Relaxed crystal structures

Mg2V4O9 (Cc), relaxed in r2SCAN+U:
{"group": "Cc", "cell": {"a": 8.727, "b": 4.998, "c": 13.736, "beta": 90.2}, "sites": [["Mg", "4a", 0, 0.0043, 0], ["Mg", "4a", 0.0053, 0.0097, 0.2062], ["V", "4a", 0.1672, 0.4868, 0.6654], ["V", "4a", 0.1689, 0.4896, 0.3701], ["V", "4a", 0.3324, 0.0026, 0.0367], ["V", "4a", 0.3365, 0.0111, 0.3334], ["O", "4a", 0.0146, 0.3229, 0.6046], ["O", "4a", 0.0253, 0.3644, 0.2708], ["O", "4a", 0.1672, 0.1684, 0.1037], ["O", "4a", 0.1768, 0.2017, 0.772], ["O", "4a", 0.1844, 0.1765, 0.4364], ["O", "4a", 0.3189, 0.3477, 0.2687], ["O", "4a", 0.33, 0.2986, 0.9336], ["O", "4a", 0.3467, 0.3405, 0.6035], ["O", "4a", 0.4886, 0.1379, 0.4333]]}

MnV2O5 (Cmcm), relaxed in r2SCAN+U:
{"group": "Cmcm", "cell": {"a": 3.771, "b": 9.567, "c": 10.141}, "sites": [["Mn", "4c", 0, 0.1856, 0.25], ["V", "8f", 0, 0.1395, 0.5698], ["O", "4c", 0, 0.7813, 0.25], ["O", "8f", 0, 0.0354, 0.1117], ["O", "8f", 0, 0.3055, 0.0594]]}

MnV2O5 (Cmcm), relaxed in r2SCAN+U:
{"group": "Cmcm", "cell": {"a": 3.659, "b": 10.288, "c": 11.212}, "sites": [["Mn", "4c", 0, 0.8972, 0.25], ["V", "8f", 0, 0.2016, 0.0968], ["O", "8f", 0, 0.0465, 0.1262], ["O", "8f", 0, 0.2346, 0.5757], ["O", "4c", 0, 0.2966, 0.25]]}

Mg4V2O9 (P-3c1), relaxed in r2SCAN+U:
{"group": "P-3c1", "cell": {"a": 5.028, "c": 13.584}, "sites": [["V", "4c", 0, 0, 0.3552], ["Mg", "4d", "1/3", "2/3", 0.0201], ["Mg", "4d", "1/3", "2/3", 0.3074], ["O", "6f", 0.2822, 0, 0.25], ["O", "12g", 0.3306, 0.3004, 0.0868]]}
